Relaxed point defects in LuFeCo (Imma)

Each is one defect in a periodic cell, named by the atoms that it adds and removes. Nearby atoms may have rearranged, and its site needn't be the most stable one. Unless it was free, the lattice is the bulk crystal's, which may come from another functional.

One Lu vacancy (Co16Fe16Lu15, net moment 52.8 μB), relaxed in r2SCAN:
47
Lattice="5.1261 5.1333 -6.9546 5.1261 5.1333 6.9546 5.1261 -5.1333 6.9546" pbc="T T T"
Fe 5.126 5.089 -3.48
Lu 7.729 3.863 -2.624
Co 6.407 6.417 -1.771
Lu 5.126 3.846 -0.86
Fe 2.628 2.578 -0.012
Fe 7.624 2.578 -0.012
Fe 7.69 5.133 -0.009
Fe 7.69 7.701 -0.009
Lu 10.252 6.417 0.748
Lu 5.126 1.283 0.91
Co 3.855 3.855 1.742
Co 6.397 3.855 1.742
Co 8.936 3.894 1.772
Co 8.936 8.939 1.772
Lu 2.347 1.283 2.481
Lu 7.906 1.283 2.481
Lu 7.697 6.417 2.605
Fe 5.126 -0.007 3.509
Fe 5.126 2.573 3.509
Fe 10.252 2.611 3.475
Fe 10.252 5.139 3.46
Fe 10.252 7.694 3.46
Lu 7.649 -1.27 4.33
Lu 7.649 3.837 4.33
Lu 12.856 3.837 4.33
Co 3.83 1.283 5.191
Co 6.422 1.283 5.191
Co 8.971 1.283 5.184
Co 6.488 6.417 5.188
Co 8.998 6.417 5.211
Co 11.506 6.417 5.211
Co 14.017 6.417 5.188
Lu 10.252 3.854 6.095
Lu 5.126 -1.656 6.34
Lu 5.126 4.223 6.34
Fe 7.688 -0.001 6.945
Fe 7.688 2.567 6.945
Fe 7.754 5.122 6.943
Fe 12.75 5.122 6.943
Lu 10.252 1.283 7.786
Co 6.442 -1.239 8.726
Co 6.442 3.806 8.726
Co 8.981 3.845 8.697
Co 11.523 3.845 8.697
Lu 7.682 1.283 9.559
Fe 10.252 0.014 10.447
Fe 10.252 2.552 10.447

One Fe vacancy (Co16Fe15Lu16, net moment 49.3 μB), relaxed in r2SCAN:
47
Lattice="5.1261 5.1333 -6.9546 5.1261 5.1333 6.9546 5.1261 -5.1333 6.9546" pbc="T T T"
Lu 7.703 3.842 -2.652
Co 3.843 1.295 -1.741
Co 6.41 1.295 -1.741
Co 8.973 1.283 -1.727
Co 8.961 6.412 -1.74
Lu 5.126 3.886 -0.897
Fe 2.553 0.004 0.024
Fe 7.699 0.004 0.024
Fe 2.563 2.567 0
Fe 7.689 2.567 0
Fe 7.679 5.129 -0.024
Fe 7.689 7.7 0
Lu 5.126 1.315 0.846
Lu 10.252 6.387 0.821
Lu 10.252 1.247 0.897
Co 3.835 -1.278 1.74
Co 6.418 -1.278 1.74
Co 8.969 3.839 1.741
Co 3.847 3.851 1.727
Co 6.405 3.851 1.727
Co 9.033 8.922 1.709
Co 11.471 8.922 1.709
Lu 7.687 6.407 2.625
Lu 2.576 1.291 2.652
Lu 7.676 1.291 2.652
Fe 10.252 7.631 3.448
Fe 5.126 -2.565 3.478
Fe 5.126 0 3.477
Fe 5.126 2.565 3.476
Fe 10.252 2.636 3.507
Fe 5.126 5.133 3.477
Fe 10.252 5.133 3.477
Lu 7.676 -1.291 4.302
Lu 7.687 3.859 4.329
Lu 12.817 3.859 4.329
Co 6.405 -3.851 5.227
Co 6.418 1.278 5.214
Co 9.033 1.345 5.246
Co 11.471 1.345 5.246
Lu 5.126 -1.315 6.108
Lu 5.126 3.847 6.09
Lu 10.252 3.879 6.133
Fe 7.699 -0.004 6.93
Fe 7.689 2.567 6.955
Lu 10.252 1.287 7.819
Co 6.41 -1.295 8.695
Lu 7.691 1.274 9.58

One Co vacancy (Co15Fe16Lu16, net moment 50.2 μB), relaxed in r2SCAN:
47
Lattice="5.1261 5.1333 -6.9546 5.1261 5.1333 6.9546 5.1261 -5.1333 6.9546" pbc="T T T"
Co 3.845 3.85 -5.216
Fe 5.13 2.569 -3.471
Lu 7.7 3.83 -2.634
Co 1.282 1.283 -1.739
Co 6.408 1.283 -1.739
Co 8.946 6.417 -1.712
Lu 5.115 3.83 -0.843
Fe 2.566 -0.003 0.009
Fe 2.566 2.57 0.009
Fe 7.685 2.569 -0.006
Fe 7.755 5.125 0.027
Fe 7.755 7.708 0.027
Lu 10.267 6.417 0.85
Lu 5.116 1.283 0.858
Lu 10.257 1.283 0.854
Co 1.288 -1.28 1.749
Co 3.845 -1.283 1.739
Co 3.845 3.85 1.739
Co 8.971 3.85 1.739
Co 6.401 3.854 1.728
Lu 2.556 1.283 2.65
Lu 7.675 1.283 2.627
Lu 7.684 6.417 2.623
Fe 10.186 -0.008 3.45
Fe 10.186 2.575 3.45
Fe 5.121 0.005 3.492
Fe 5.121 2.561 3.492
Fe 5.123 5.13 3.468
Fe 10.256 5.131 3.483
Lu 7.681 -1.281 4.323
Lu 7.681 3.848 4.323
Lu 12.826 3.87 4.32
Co 3.849 -3.85 5.218
Co 6.408 1.283 5.216
Co 8.995 1.283 5.189
Co 8.967 6.417 5.214
Lu 5.134 -1.281 6.108
Lu 5.134 3.848 6.108
Lu 10.241 3.87 6.112
Fe 7.694 0.005 6.94
Fe 7.694 2.561 6.94
Fe 12.811 5.131 6.949
Lu 10.259 1.283 7.782
Co 6.415 -1.287 8.704
Co 11.527 3.846 8.682
Lu 7.699 1.283 9.573
Fe 10.249 2.57 10.423
